Relaxed structures from a DFT study of these cases:
- Si on In's site with added H near the interface of amorphous HfO2 on amorphous In3GaZn2O8
- Si on In's site near the interface of amorphous HfO2 on amorphous In3GaZn2O8

They can include metastable forms and reference structures, such as a clean host or a free molecule. Learned potentials proposed many of the starting structures, and made any amorphous part.

A periodic cell (Ga10Hf40In29O160SiZn20, charge +1), relaxed in HSE06:
260
Lattice="11 0 0 0 11 0 0 0 26.6804" pbc="T T T"
O 4.343 5.801 0.333
In 1.716 9.26 0.26
O 5.033 0.051 0.537
O 3.477 8.308 0.725
Ga 0.841 4.087 0.761
O 10.52 5.411 0.929
In 9.651 1.835 0.953
Zn 5.043 1.905 1.115
O 0.405 7.808 1.124
O 7.041 5.329 1.429
Zn 6.906 7.417 1.424
O 7.426 9.68 1.464
O 8.86 7.369 1.59
In 9.61 9.417 1.783
In 1.914 0.968 1.927
O 0.604 2.607 1.926
O 0.698 10.243 1.893
O 1.947 5.075 1.985
In 4.849 9.541 1.962
In 3.664 6.549 2.114
Zn 7.207 0.441 2.251
Zn 5.925 4.149 2.408
In 8.902 5.276 2.355
Ga 0.734 6.473 2.399
O 9.23 0.43 2.474
O 3.56 2.182 2.468
O 6.449 2.307 2.501
O 9.187 3.227 2.814
O 5.384 7.65 2.768
O 3.112 10.438 2.932
Zn 3.029 3.853 3.31
O 2.114 7.381 3.269
O 4.622 5.058 3.446
O 5.768 10.734 3.545
O 10.501 5.977 3.66
In 1.517 9.275 3.668
Zn 4.201 0.862 3.87
O 10.246 9.125 3.881
Zn 7.747 2.449 3.963
In 0.026 3.392 4.027
O 0.66 1.318 4.331
O 7.904 5.64 4.261
In 9.938 0.152 4.502
In 9.225 7.409 4.638
In 5.772 6.576 4.663
O 1.872 4.038 4.818
O 8.002 0.692 4.94
O 7.269 8.1 4.91
In 6.622 9.953 5.303
O 3.48 1.34 5.55
O 7.086 3.106 5.703
O 9.85 3.729 5.689
O 3.825 6.914 5.666
O 1.844 9.371 5.721
Ga 8.124 4.656 5.859
In 1.529 1.065 6.257
In 2.625 5.282 6.297
O 4.738 9.736 6.332
O 6.306 5.495 6.366
O 10.618 0.022 6.524
O 9.951 7.861 6.521
Ga 3.343 8.498 6.459
In 7.642 1.431 6.936
Zn 5.518 3.616 6.915
Zn 0.301 9.172 6.945
Ga 4.276 0.43 6.95
O 7.428 10.375 7.197
O 5.586 1.606 7.452
O 8.781 5.287 7.503
O 3.88 4.334 7.616
In 10.606 3.942 7.705
O 1.115 5.444 7.669
O 0.862 2.194 7.935
Ga 9.199 7.019 7.922
O 2.759 0.261 7.959
O 9.077 2.302 8.088
Zn 6.489 6.025 8.171
O 2.798 8.078 8.172
In 10.32 0.576 8.575
O 7.594 7.561 8.741
O 0.482 9.749 8.834
O 6.34 4.153 8.94
Zn 1.495 6.814 9.026
In 7.071 9.693 9.084
O 10.428 6.994 9.281
Zn 2.163 1.82 9.362
Zn 5.475 1.291 9.473
In 2.618 9.679 9.505
In 4.343 4.394 9.645
O 5.057 10.367 9.61
O 7.336 1.234 9.784
In 8.058 3.33 9.781
O 10.064 4.193 9.804
O 9.062 10.046 9.75
O 3.998 2.385 9.9
O 5.362 6.601 9.907
Ga 10.507 8.817 10.267
O 10.496 1.173 10.537
O 3.046 5.97 10.568
O 1.268 8.076 10.702
O 2.397 0.277 10.826
Ga 9.874 5.863 10.763
In 7.225 7.121 10.943
Si 4.233 7.045 11
O 1.707 2.983 11.125
O 8.053 5.279 11.173
O 3.841 8.598 11.168
O 6.755 9.075 11.182
In 8.596 0.571 11.306
O 9.268 7.646 11.341
Ga 5.191 10.02 11.518
In 10.673 3.003 11.624
O 8.563 2.704 11.787
Zn 0.79 0.316 11.902
In 3.565 1.833 11.941
O 4.074 3.968 12.079
O 10.946 5.219 12.139
O 10.774 9.67 12.125
O 5.424 0.817 12.208
In 2.084 4.752 12.169
O 5.037 6.696 12.436
In 1.232 8.204 12.782
Zn 8.113 4.222 12.924
In 9.085 8.772 13.118
O 8.07 10.678 13.075
O 10.799 1.463 13.16
Ga 4.95 5.014 13.265
O 2.152 6.398 13.478
O 5.095 9.768 13.513
O 2.59 0.957 13.569
O 6.433 4.152 13.785
O 1.195 3.815 13.931
O 10.595 7.496 13.937
O 7.618 7.569 13.912
Zn 5.787 8.005 13.953
Hf 6.299 0.364 14.203
O 9.281 4.594 14.405
Hf 0.084 5.587 14.397
Zn 3.331 10.32 14.369
O 2.235 8.717 14.585
Zn 9.713 0.694 14.707
Hf 1.144 1.949 14.722
O 4.301 5.272 14.968
O 5.235 1.926 15.065
O 7.984 0.439 15.426
Hf 3.064 6.946 15.377
O 0.424 10.897 15.38
Zn 8.29 6.708 15.501
O 4.854 7.92 15.64
O 10.4 2.382 15.694
Hf 5.845 3.895 15.772
O 1.513 5.763 15.958
O 5.677 10.659 16.04
O 2.451 2.377 16.222
O 10.026 5.967 16.248
O 3.027 10.735 16.291
O 7.505 2.831 16.385
Hf 9.282 3.891 16.424
O 6.96 5.459 16.36
Hf 1.309 9.727 16.71
Hf 4.295 1.217 16.807
O 7.639 7.951 16.996
O 2.412 7.838 17.229
Hf 5.783 8.908 17.166
Hf 7.802 0.97 17.349
O 4.667 3.389 17.31
O 10.757 8.296 17.397
O 0.105 4.097 17.618
Hf 0.615 6.425 17.686
O 9.465 10.708 17.682
Hf 1.99 3.329 17.904
O 8.632 4.668 18.207
O 5.921 1.259 18.258
O 9.228 2.089 18.291
Hf 7.083 6.017 18.331
Hf 9.004 8.827 18.335
O 5.289 7.378 18.403
O 4.481 9.879 18.502
O 7.186 10.034 18.46
O 1.258 10.675 18.487
O 3.351 1.897 18.657
O 2.166 5.168 18.745
O 0.892 2.139 19.136
Hf 10.469 0.574 19.258
O 5.976 4.798 19.294
Hf 5.229 2.991 19.427
Hf 3.63 8.15 19.419
Hf 10.037 3.691 19.454
O 10.675 5.885 19.522
O 8.33 7.204 19.48
O 1.512 7.724 19.748
O 10.002 9.495 19.997
Hf 5.872 10.687 20
Hf 2.485 0.693 20.083
O 6.821 2.428 20.476
O 4.509 1.034 20.699
O 9.823 1.958 20.729
O 8.693 4.525 20.733
Hf 1.528 5.787 20.655
O 3.631 6.558 20.668
O 2.708 9.729 20.74
O 5.051 9.022 20.889
O 0.632 0.198 21.013
O 0.475 4.006 21.048
Hf 9.291 6.364 21.143
O 4.325 3.69 21.153
Hf 0.701 9.085 21.189
O 7.311 10.618 21.339
O 2.304 1.939 21.71
O 0.105 6.997 21.882
Hf 7.468 3.478 21.975
Hf 0.322 2.161 22.086
O 8.03 7.628 22.09
Hf 4.399 5.495 22.243
O 6.418 5.212 22.393
O 2.259 5.644 22.549
Hf 3.896 9.151 22.602
Hf 4.152 2.153 22.652
Hf 8.209 9.541 22.652
O 1.961 8.574 22.821
O 10.222 9.415 22.794
O 4.215 0.045 23.116
O 8.875 5.4 23.082
O 6.192 2.357 23.249
O 8.878 2.643 23.274
O 4.796 7.388 23.271
O 4.04 4.051 23.643
O 0.603 0.692 23.723
O 0.419 3.261 23.823
Hf 7.271 6.6 23.8
Hf 1.351 6.88 23.83
O 8.617 10.931 24.24
O 7.292 8.661 24.259
Hf 9.714 4.232 24.548
O 3.208 1.831 24.557
Hf 7.537 1.718 24.676
Hf 10.514 10.265 24.682
O 3.743 9.22 24.848
O 6.139 0.209 24.949
O 10.939 5.926 24.918
O 5.758 5.822 25
O 2.814 6.325 25.051
O 0.593 8.524 25.241
Hf 4.131 0.134 25.267
Hf 1.171 1.919 25.262
O 8.04 3.521 25.488
O 8.418 6.263 25.491
Hf 3.853 4.363 25.611
Hf 4.495 7.414 25.594
Hf 7.307 9.904 26.067
O 10.849 0.589 26.188
O 10.599 3.145 26.216
O 9.305 9.165 26.216
O 2.17 3.525 26.286
Zn 6.772 4.715 26.303
O 5.267 3.22 26.424
Hf 10.033 7.124 26.367
O 2.38 0.315 26.51
O 7.96 0.976 26.632
O 6.051 8.323 26.551

A periodic cell (Ga10Hf40In29O160SiZn20, charge +1), relaxed in HSE06:
260
Lattice="11 0 0 0 11 0 0 0 26.6804" pbc="T T T"
O 4.344 5.792 0.328
In 1.72 9.254 0.274
O 5.031 0.034 0.562
O 3.479 8.298 0.742
Ga 0.842 4.073 0.758
O 10.526 5.4 0.93
In 9.65 1.823 0.952
Zn 5.023 1.891 1.117
O 0.414 7.79 1.133
O 7.033 5.327 1.428
Zn 6.918 7.422 1.431
O 7.441 9.654 1.472
O 8.873 7.359 1.621
In 9.634 9.399 1.798
O 0.601 2.6 1.931
O 0.721 10.205 1.938
In 1.895 0.942 1.984
O 1.947 5.05 1.997
In 4.84 9.526 1.985
In 3.666 6.53 2.104
Zn 7.211 0.429 2.216
In 8.897 5.261 2.339
Zn 5.922 4.128 2.39
Ga 0.738 6.454 2.403
O 9.244 0.408 2.479
O 3.55 2.154 2.482
O 6.43 2.282 2.51
O 9.168 3.208 2.792
O 5.381 7.633 2.78
O 3.115 10.407 3.007
Zn 3.025 3.833 3.311
O 2.126 7.337 3.294
O 4.616 5.037 3.438
O 5.788 10.715 3.559
O 10.511 5.934 3.666
In 1.552 9.223 3.749
Zn 4.237 0.859 3.876
O 10.293 9.108 3.921
Zn 7.744 2.413 3.958
In 0.008 3.403 3.997
O 7.903 5.628 4.239
O 0.684 1.319 4.306
In 9.965 0.15 4.501
In 5.788 6.547 4.638
In 9.232 7.385 4.633
O 1.872 3.957 4.842
O 7.273 8.081 4.911
O 8.033 0.677 4.954
In 6.656 9.943 5.309
O 3.507 1.313 5.558
O 7.07 3.075 5.688
O 9.826 3.705 5.659
Ga 8.095 4.632 5.831
O 3.866 6.848 5.761
O 1.887 9.138 5.845
In 1.547 1.216 6.244
In 2.611 5.224 6.302
O 6.288 5.448 6.327
O 4.769 9.708 6.388
O 10.698 0.049 6.515
O 9.889 7.893 6.526
Ga 3.449 8.429 6.532
Zn 5.493 3.589 6.916
Zn 0.261 9.173 6.93
Ga 4.278 0.41 6.981
In 7.637 1.432 6.952
O 7.453 10.374 7.198
O 5.583 1.593 7.457
O 8.757 5.306 7.454
O 3.835 4.265 7.623
O 1.021 5.519 7.559
In 10.549 3.971 7.678
O 2.72 0.281 7.931
O 0.876 2.278 7.928
Ga 9.1 7.051 7.906
O 9.095 2.312 8.069
Zn 6.465 6.02 8.118
O 3.171 7.997 8.469
In 10.338 0.59 8.561
O 7.515 7.573 8.72
O 0.504 9.72 8.819
O 6.337 4.144 8.899
Zn 1.219 6.614 9.125
In 7.068 9.692 9.079
O 10.293 7.027 9.299
Zn 2.139 1.959 9.388
Zn 5.486 1.312 9.498
In 2.537 9.855 9.514
O 5.014 10.409 9.563
O 7.352 1.265 9.745
In 4.367 4.406 9.666
O 5.224 6.6 9.665
O 9.084 10.079 9.71
In 8.056 3.367 9.768
O 10.045 4.259 9.784
O 4.001 2.396 9.909
Si 3.796 7.338 9.904
O 2.856 5.988 10.196
Ga 10.44 8.817 10.283
O 10.519 1.22 10.508
O 1.192 8.042 10.682
Ga 9.732 5.911 10.811
O 2.359 0.385 10.854
In 6.973 7.104 11.036
O 3.794 8.567 10.963
O 1.721 3.082 11.098
O 7.96 5.279 11.143
O 6.734 9.14 11.117
In 8.601 0.616 11.277
O 9.12 7.674 11.37
Ga 5.149 10.013 11.48
In 10.688 3.065 11.613
O 8.588 2.735 11.754
Zn 0.76 0.354 11.921
In 3.585 1.915 11.958
O 4.111 4.152 11.956
In 2.11 4.866 12.098
O 10.927 5.274 12.102
O 10.764 9.689 12.097
O 5.402 0.838 12.172
O 5.564 6.74 12.55
In 1.243 8.219 12.758
Zn 8.075 4.202 12.919
O 8.064 10.758 13.04
O 10.783 1.506 13.145
In 9.094 8.831 13.13
Ga 5.068 5.133 13.193
O 2.185 6.435 13.433
O 5.048 9.783 13.463
O 2.593 1.021 13.562
O 6.391 4.012 13.743
O 1.199 3.849 13.858
O 10.617 7.501 13.898
Zn 5.803 8.021 13.979
Hf 6.291 0.358 14.179
O 7.685 7.96 14.256
O 9.26 4.633 14.372
Hf 0.075 5.599 14.364
Zn 3.315 10.357 14.355
O 2.231 8.744 14.556
Zn 9.699 0.731 14.702
Hf 1.134 2.003 14.701
O 4.33 5.303 14.903
O 5.217 1.91 15.057
Hf 3.07 6.959 15.34
O 7.975 0.448 15.419
O 0.416 10.932 15.363
Zn 8.335 6.781 15.568
O 10.384 2.433 15.663
Hf 5.825 3.906 15.729
O 4.829 7.947 15.662
O 1.516 5.771 15.921
O 5.672 10.655 16.03
O 2.433 2.395 16.211
O 10.036 5.979 16.233
O 6.99 5.448 16.331
O 3.013 10.746 16.285
O 7.491 2.839 16.38
Hf 9.249 3.923 16.406
Hf 1.292 9.745 16.697
Hf 4.295 1.221 16.795
O 7.607 7.915 17.108
O 2.37 7.848 17.194
Hf 5.775 8.914 17.171
Hf 7.797 0.979 17.338
O 4.659 3.389 17.284
O 10.733 8.301 17.405
O 0.101 4.109 17.605
Hf 0.623 6.437 17.659
O 9.461 10.709 17.687
Hf 1.984 3.339 17.896
O 8.634 4.684 18.207
O 5.913 1.266 18.252
O 9.226 2.095 18.285
Hf 7.085 6.027 18.32
O 5.26 7.38 18.406
Hf 8.996 8.834 18.367
O 4.478 9.889 18.509
O 7.186 10.056 18.47
O 1.252 10.681 18.485
O 3.344 1.91 18.655
O 2.167 5.18 18.734
O 0.883 2.15 19.133
Hf 10.463 0.582 19.255
O 5.966 4.801 19.278
Hf 5.223 2.998 19.409
Hf 10.043 3.696 19.44
Hf 3.638 8.159 19.432
O 10.683 5.893 19.518
O 8.326 7.193 19.511
O 1.521 7.737 19.756
O 9.995 9.502 20.022
Hf 5.875 10.702 20.003
Hf 2.481 0.699 20.078
O 6.809 2.416 20.473
Hf 1.53 5.793 20.645
O 4.5 1.035 20.703
O 9.818 1.965 20.729
O 8.697 4.515 20.735
O 3.633 6.56 20.675
O 2.707 9.743 20.756
O 5.05 9.027 20.893
O 0.629 0.206 21.013
O 0.474 4.01 21.047
Hf 9.298 6.354 21.143
O 4.329 3.688 21.152
Hf 0.705 9.09 21.195
O 7.301 10.613 21.359
O 2.303 1.941 21.714
O 0.111 6.997 21.886
Hf 7.47 3.463 21.967
Hf 0.32 2.165 22.083
O 8.041 7.62 22.106
Hf 4.403 5.487 22.238
O 6.423 5.202 22.393
O 2.262 5.636 22.545
Hf 4.152 2.146 22.65
Hf 3.898 9.152 22.606
Hf 8.212 9.533 22.659
O 1.964 8.572 22.83
O 10.226 9.412 22.806
O 4.219 0.042 23.129
O 8.878 5.388 23.091
O 6.195 2.346 23.255
O 8.877 2.631 23.28
O 4.798 7.386 23.278
O 4.042 4.042 23.642
O 0.604 0.684 23.734
O 0.42 3.252 23.829
Hf 7.279 6.588 23.801
Hf 1.355 6.871 23.822
O 7.296 8.651 24.269
O 8.617 10.92 24.259
Hf 9.717 4.218 24.549
O 3.21 1.824 24.569
Hf 7.536 1.71 24.681
Hf 10.519 10.254 24.69
O 10.943 5.918 24.919
O 3.742 9.214 24.861
O 6.138 0.201 24.971
O 5.761 5.811 24.998
O 2.818 6.315 25.05
Hf 4.131 0.126 25.28
Hf 1.176 1.905 25.27
O 0.597 8.513 25.254
O 8.045 3.507 25.501
O 8.422 6.257 25.504
Hf 3.853 4.353 25.605
Hf 4.498 7.405 25.588
Hf 7.314 9.886 26.071
O 10.856 0.571 26.206
O 10.601 3.13 26.22
O 9.313 9.149 26.229
O 2.171 3.522 26.285
Zn 6.775 4.71 26.3
O 5.263 3.215 26.441
Hf 10.046 7.114 26.365
O 2.386 0.308 26.538
O 6.051 8.31 26.558
O 7.954 0.963 26.653

A periodic cell (Ga10Hf40In29O160SiZn20, net moment 1 μB), relaxed in HSE06:
260
Lattice="11 0 0 0 11 0 0 0 26.6804" pbc="T T T"
O 4.336 5.787 0.323
In 1.716 9.253 0.262
O 5.035 0.037 0.519
O 3.481 8.299 0.709
Ga 0.831 4.083 0.755
O 10.504 5.397 0.906
In 9.639 1.834 0.952
Zn 5.049 1.895 1.112
O 0.413 7.784 1.104
O 7.032 5.319 1.422
Zn 6.902 7.409 1.418
O 7.419 9.679 1.455
O 8.857 7.363 1.559
In 9.607 9.407 1.783
In 1.899 0.962 1.945
O 0.591 2.595 1.9
O 0.696 10.226 1.883
O 1.941 5.069 1.976
In 4.843 9.538 1.963
In 3.666 6.537 2.11
Zn 7.212 0.419 2.297
In 8.897 5.273 2.348
Zn 5.938 4.141 2.438
Ga 0.738 6.469 2.399
O 9.229 0.419 2.465
O 3.558 2.176 2.456
O 6.45 2.295 2.493
O 9.18 3.222 2.797
O 5.386 7.644 2.753
O 3.11 10.432 2.928
Zn 3.027 3.842 3.315
O 2.119 7.38 3.259
O 4.615 5.053 3.445
O 5.763 10.721 3.549
O 10.498 5.968 3.65
In 1.517 9.271 3.684
Zn 4.204 0.863 3.865
O 10.248 9.111 3.873
Zn 7.753 2.451 3.96
In 0.016 3.393 4.026
O 0.669 1.316 4.311
O 7.895 5.632 4.251
In 9.944 0.143 4.502
In 9.227 7.403 4.649
In 5.767 6.578 4.666
O 1.866 4.03 4.819
O 8.002 0.69 4.931
O 7.267 8.092 4.915
In 6.627 9.947 5.316
O 3.488 1.348 5.545
O 7.077 3.106 5.695
O 9.84 3.734 5.694
O 3.828 6.914 5.669
O 1.855 9.363 5.736
Ga 8.116 4.659 5.859
In 1.531 1.092 6.252
In 2.617 5.283 6.294
O 6.304 5.491 6.37
O 4.745 9.737 6.352
O 10.629 0.033 6.527
O 9.957 7.87 6.53
Ga 3.353 8.493 6.474
Ga 4.279 0.437 6.945
In 7.647 1.437 6.926
Zn 5.507 3.616 6.9
Zn 0.309 9.183 6.951
O 7.445 10.381 7.206
O 5.589 1.611 7.46
O 8.774 5.297 7.509
O 3.869 4.322 7.612
In 10.602 3.951 7.708
O 1.112 5.454 7.677
O 0.861 2.205 7.943
Ga 9.202 7.028 7.926
O 2.765 0.28 7.967
O 9.071 2.309 8.1
Zn 6.504 6.025 8.171
O 2.818 8.078 8.195
In 10.321 0.581 8.575
O 7.594 7.571 8.748
O 0.492 9.755 8.847
O 6.337 4.165 8.952
Zn 1.496 6.824 9.027
In 7.072 9.709 9.092
O 10.426 7 9.291
Zn 2.172 1.831 9.36
Zn 5.468 1.297 9.467
In 2.633 9.694 9.506
In 4.338 4.406 9.633
O 5.048 10.371 9.628
O 7.327 1.227 9.799
In 8.052 3.33 9.784
O 10.063 4.2 9.816
O 9.067 10.045 9.765
O 4 2.397 9.918
O 5.363 6.62 9.924
Ga 10.514 8.82 10.273
O 10.493 1.175 10.542
O 3.052 5.971 10.59
O 1.267 8.072 10.716
O 2.404 0.283 10.839
Ga 9.876 5.868 10.772
In 7.232 7.133 10.931
Si 4.234 7.051 11.02
O 1.703 2.986 11.137
O 8.054 5.288 11.188
O 3.838 8.602 11.197
O 6.76 9.087 11.202
In 8.594 0.571 11.31
O 9.272 7.652 11.354
Ga 5.19 10.025 11.529
In 10.668 3.007 11.617
O 8.559 2.706 11.796
Zn 0.788 0.32 11.896
In 3.565 1.836 11.951
O 4.061 3.961 12.117
O 10.779 9.675 12.143
O 5.427 0.822 12.231
In 2.082 4.756 12.177
O 10.946 5.225 12.155
O 5.029 6.697 12.46
In 1.235 8.208 12.793
Zn 8.111 4.23 12.926
In 9.087 8.776 13.125
O 8.081 10.689 13.093
O 10.803 1.47 13.163
Ga 4.947 5.014 13.28
O 2.152 6.403 13.496
O 5.095 9.77 13.527
O 2.594 0.96 13.585
O 6.435 4.157 13.799
O 1.197 3.823 13.95
O 7.622 7.582 13.933
O 10.597 7.501 13.952
Zn 5.788 8.004 13.951
Hf 6.3 0.367 14.206
O 9.277 4.603 14.414
Hf 0.086 5.593 14.405
Zn 3.331 10.32 14.372
O 2.228 8.722 14.611
Zn 9.707 0.693 14.694
Hf 1.141 1.954 14.722
O 4.302 5.273 14.989
O 5.238 1.929 15.076
O 7.983 0.444 15.435
Hf 3.067 6.944 15.388
O 0.418 10.899 15.384
Zn 8.296 6.705 15.504
O 4.856 7.922 15.643
O 10.393 2.38 15.695
Hf 5.844 3.896 15.781
O 1.515 5.768 15.971
O 5.678 10.661 16.048
O 2.45 2.375 16.226
O 10.029 5.967 16.259
O 3.028 10.736 16.296
O 7.503 2.834 16.395
Hf 9.283 3.89 16.425
O 6.96 5.462 16.365
Hf 1.31 9.727 16.702
Hf 4.295 1.216 16.811
O 7.64 7.949 17
O 2.427 7.837 17.248
Hf 5.785 8.907 17.167
O 4.66 3.391 17.317
Hf 7.802 0.97 17.353
O 10.762 8.297 17.397
O 0.108 4.092 17.619
Hf 0.617 6.426 17.696
O 9.464 10.706 17.682
Hf 1.993 3.327 17.906
O 8.633 4.665 18.207
O 5.92 1.259 18.261
O 9.23 2.086 18.292
Hf 7.085 6.018 18.333
Hf 9.006 8.826 18.333
O 5.29 7.378 18.404
O 4.481 9.877 18.5
O 7.187 10.033 18.461
O 1.258 10.672 18.484
O 3.35 1.892 18.658
O 2.168 5.166 18.748
O 0.894 2.135 19.135
Hf 10.471 0.57 19.256
O 5.973 4.8 19.291
Hf 5.228 2.991 19.429
Hf 3.62 8.146 19.406
Hf 10.038 3.686 19.454
O 10.673 5.878 19.522
O 8.334 7.203 19.479
O 1.502 7.717 19.742
O 10 9.494 19.996
Hf 5.87 10.683 20
Hf 2.485 0.688 20.081
O 6.823 2.434 20.475
O 4.51 1.033 20.697
O 9.825 1.952 20.727
O 8.69 4.52 20.724
Hf 1.525 5.782 20.657
O 3.626 6.561 20.663
O 2.707 9.721 20.729
O 5.053 9.021 20.886
O 0.633 0.191 21.01
O 0.474 4.003 21.045
O 4.314 3.691 21.145
Hf 9.29 6.357 21.145
Hf 0.699 9.08 21.187
O 7.313 10.618 21.333
O 2.301 1.936 21.704
O 0.103 6.992 21.879
Hf 7.47 3.481 21.978
Hf 0.321 2.155 22.089
O 8.03 7.623 22.084
Hf 4.396 5.496 22.24
O 6.413 5.211 22.384
O 2.257 5.642 22.545
Hf 4.15 2.151 22.65
Hf 3.897 9.145 22.598
Hf 8.211 9.537 22.645
O 1.962 8.57 22.811
O 10.224 9.407 22.786
O 4.206 0.042 23.105
O 8.865 5.387 23.068
O 6.188 2.355 23.236
O 8.881 2.637 23.267
O 4.8 7.382 23.261
O 4.037 4.049 23.634
O 0.6 0.689 23.716
O 0.419 3.259 23.815
Hf 7.265 6.598 23.798
Hf 1.348 6.88 23.831
O 7.29 8.659 24.246
O 8.619 10.929 24.221
O 3.206 1.83 24.548
Hf 9.711 4.227 24.546
Hf 7.535 1.71 24.668
Hf 10.511 10.258 24.682
O 3.751 9.213 24.835
O 6.136 0.203 24.929
O 10.934 5.921 24.904
O 5.754 5.813 24.993
O 2.813 6.321 25.04
O 0.594 8.52 25.23
Hf 4.126 0.13 25.262
Hf 1.167 1.91 25.263
O 8.027 3.521 25.469
O 8.418 6.255 25.472
Hf 3.848 4.35 25.604
Hf 4.493 7.407 25.594
Hf 7.301 9.905 26.064
O 10.844 0.579 26.179
O 10.588 3.133 26.197
O 9.299 9.16 26.2
O 2.158 3.527 26.27
Zn 6.756 4.697 26.304
O 5.259 3.195 26.397
Hf 10.028 7.119 26.361
O 2.376 0.312 26.496
O 6.06 8.307 26.53
O 7.962 0.971 26.605
